Relaxed structures from a DFT study of Co substituting for Ni at the Σ5 (310)[001] symmetric tilt grain boundary in CsCl-type NiAl

They can include metastable forms and reference structures, such as a clean host or a free molecule. Learned potentials proposed many of the starting structures, and made any amorphous part.

A bicrystal and its third vector (Al84CoNi83, net moment 1.7 μB), relaxed in r2SCAN:
168
Lattice="8.5913 0 0.0001 0 9.056 -0.002 0.0004 -0.0056 26.1433" pbc="T T T"
Ni 0.002 1.012 0.001
Ni 2.866 1.012 0.001
Ni 5.729 1.012 0.001
Al 1.434 5.396 0.001
Al 4.298 5.396 0.002
Al 7.162 5.396 0.001
Ni 0.002 7.195 1.182
Ni 2.865 7.196 1.182
Ni 5.73 7.196 1.182
Al 1.434 2.712 1.274
Al 4.298 2.712 1.273
Al 7.161 2.712 1.274
Al 1.434 0 1.852
Al 4.298 0 1.852
Al 7.162 0 1.852
Ni 0.002 4.57 2.009
Ni 2.866 4.571 2.008
Ni 5.73 4.572 2.008
Al 1.433 6.338 2.915
Al 4.298 6.338 2.913
Al 7.162 6.338 2.915
Ni 0.002 1.766 2.965
Ni 2.867 1.766 2.965
Ni 5.729 1.766 2.966
Ni 0.002 8.173 3.735
Ni 2.865 8.171 3.734
Ni 5.73 8.171 3.734
Al 1.433 3.62 3.852
Al 4.298 3.619 3.851
Al 7.162 3.62 3.852
Al 1.434 0.889 4.734
Al 4.298 0.888 4.736
Al 7.161 0.889 4.734
Ni 0.002 5.44 4.739
Ni 2.866 5.437 4.728
Ni 5.73 5.437 4.728
Al 1.434 7.264 5.589
Al 4.298 7.265 5.584
Al 7.161 7.264 5.589
Ni 0.002 2.691 5.679
Ni 2.865 2.693 5.678
Ni 5.73 2.693 5.678
Ni 0.002 0.001 6.531
Al 1.434 4.522 6.539
Al 4.298 4.522 6.535
Al 7.162 4.522 6.539
Ni 2.863 9.051 6.532
Ni 5.732 9.051 6.532
Ni 0.002 6.358 7.403
Ni 2.87 6.354 7.388
Ni 5.725 6.354 7.388
Al 1.437 1.783 7.482
Al 4.298 1.784 7.481
Al 7.158 1.783 7.482
Ni 0.002 3.594 8.348
Ni 2.867 3.61 8.347
Ni 5.729 3.61 8.346
Al 1.434 8.16 8.338
Al 4.298 8.163 8.326
Al 7.161 8.16 8.338
Al 1.437 5.428 9.221
Al 4.298 5.424 9.221
Al 7.158 5.428 9.221
Ni 0.002 0.879 9.331
Ni 2.871 0.879 9.337
Ni 5.725 0.879 9.337
Co 0.002 7.271 10.119
Ni 2.882 7.283 10.103
Ni 5.713 7.283 10.103
Al 1.437 2.711 10.158
Al 4.298 2.705 10.159
Al 7.158 2.711 10.158
Ni 0.002 4.491 11.058
Ni 2.874 4.468 11.07
Ni 5.72 4.468 11.07
Al 1.434 9.049 11.216
Al 7.161 9.049 11.216
Al 4.298 9.051 11.227
Al 1.449 6.332 11.801
Al 4.297 6.331 11.806
Al 7.146 6.332 11.801
Ni 2.862 1.85 11.892
Ni 5.733 1.85 11.892
Ni 0.002 1.873 11.888
Ni 0.002 8.019 13.038
Al 1.435 3.65 13.075
Al 4.298 3.645 13.077
Al 7.16 3.65 13.075
Ni 2.873 8.036 13.081
Ni 5.722 8.036 13.081
Ni 0.002 1.847 14.252
Ni 2.865 1.843 14.252
Ni 5.731 1.843 14.252
Al 1.437 6.331 14.347
Al 7.159 6.331 14.347
Al 4.298 6.33 14.351
Al 1.43 9.039 14.92
Al 4.298 9.042 14.931
Al 7.166 9.039 14.92
Ni 0.002 4.474 15.078
Ni 2.867 4.468 15.083
Ni 5.729 4.468 15.083
Al 1.433 2.702 15.985
Al 4.298 2.7 15.986
Al 7.163 2.702 15.985
Ni 0.002 7.272 16.038
Ni 2.865 7.276 16.043
Ni 5.731 7.276 16.043
Ni 0.002 0.867 16.805
Ni 2.863 0.869 16.808
Ni 5.733 0.869 16.808
Al 1.434 5.421 16.925
Al 4.298 5.421 16.926
Al 7.162 5.421 16.925
Ni 0.003 3.603 17.799
Ni 2.866 3.6 17.798
Ni 5.731 3.6 17.798
Al 1.433 8.152 17.81
Al 4.298 8.153 17.811
Al 7.164 8.151 17.81
Al 1.433 1.775 18.66
Al 4.298 1.775 18.659
Al 7.163 1.775 18.66
Ni 0.003 6.344 18.758
Ni 2.866 6.347 18.753
Ni 5.731 6.347 18.753
Al 1.435 4.514 19.609
Al 4.298 4.514 19.608
Al 7.162 4.514 19.609
Ni 0.003 9.043 19.608
Ni 2.866 9.044 19.607
Ni 5.731 9.044 19.607
Ni 0.003 2.684 20.466
Ni 2.867 2.683 20.465
Ni 5.73 2.683 20.465
Al 1.435 7.255 20.559
Al 4.298 7.256 20.558
Al 7.162 7.255 20.559
Al 1.434 0.878 21.409
Al 4.298 0.878 21.409
Al 7.163 0.878 21.409
Ni 0.003 5.428 21.419
Ni 2.867 5.428 21.418
Ni 5.73 5.428 21.418
Al 1.435 3.609 22.294
Al 4.299 3.609 22.294
Al 7.162 3.609 22.294
Ni 0.003 8.162 22.411
Ni 2.867 8.162 22.411
Ni 5.73 8.162 22.411
Ni 0.003 1.756 23.18
Ni 2.867 1.756 23.178
Ni 5.73 1.756 23.178
Al 1.435 6.329 23.233
Al 4.299 6.329 23.232
Al 7.162 6.329 23.232
Ni 0.003 4.56 24.137
Ni 2.867 4.56 24.137
Ni 5.73 4.56 24.137
Al 1.435 9.045 24.292
Al 4.299 9.045 24.292
Al 7.162 9.045 24.292
Al 1.435 2.701 24.872
Al 4.299 2.701 24.871
Al 7.162 2.701 24.872
Ni 0.003 7.185 24.966
Ni 2.867 7.185 24.966
Ni 5.73 7.185 24.966

A bicrystal and its third vector (Al28CoNi27, net moment 1.1 μB), relaxed in r2SCAN:
56
Lattice="2.8638 0 0 0 9.056 -0.0053 -0.0001 -0.0152 26.1273" pbc="T T T"
Ni 0.001 1.017 0.005
Al 1.433 5.4 0.001
Ni 0.001 7.199 1.181
Al 1.433 2.715 1.278
Al 1.432 0.004 1.854
Ni 0.001 4.576 2.009
Al 1.433 6.344 2.916
Ni 0.001 1.77 2.97
Ni 0 8.178 3.735
Al 1.433 3.627 3.853
Al 1.433 0.891 4.74
Ni 0.001 5.448 4.738
Al 1.433 7.274 5.589
Ni 0.001 2.697 5.675
Ni 0.001 -0.001 6.547
Al 1.433 4.526 6.537
Ni 0.001 6.362 7.392
Al 1.433 1.789 7.475
Ni 0.001 3.607 8.343
Al 1.433 8.155 8.353
Al 1.433 5.44 9.221
Ni 0.001 0.884 9.32
Co 0.002 7.267 10.111
Al 1.433 2.712 10.15
Ni 0.001 4.478 11.056
Al 1.433 9.032 11.191
Al 1.433 6.332 11.786
Ni 0.001 1.851 11.873
Ni 0.001 8.017 13.042
Al 1.433 3.636 13.061
Ni 0.001 1.831 14.237
Al 1.433 6.318 14.335
Al 1.433 9.026 14.904
Ni 0.001 4.456 15.062
Al 1.433 2.688 15.97
Ni 0.001 7.262 16.025
Ni 0.001 0.853 16.791
Al 1.433 5.407 16.91
Ni 0.001 3.587 17.784
Al 1.433 8.136 17.795
Al 1.433 1.76 18.644
Ni 0.001 6.33 18.744
Al 1.433 4.498 19.594
Ni 0 9.029 19.587
Ni 0 2.666 20.451
Al 1.433 7.241 20.544
Al 1.432 0.863 21.393
Ni 0.001 5.413 21.402
Al 1.432 3.593 22.278
Ni 0 8.148 22.397
Ni 0 1.74 23.164
Al 1.433 6.313 23.216
Ni 0 4.544 24.12
Al 1.432 9.03 24.276
Al 1.432 2.685 24.857
Ni 0.001 7.168 24.949
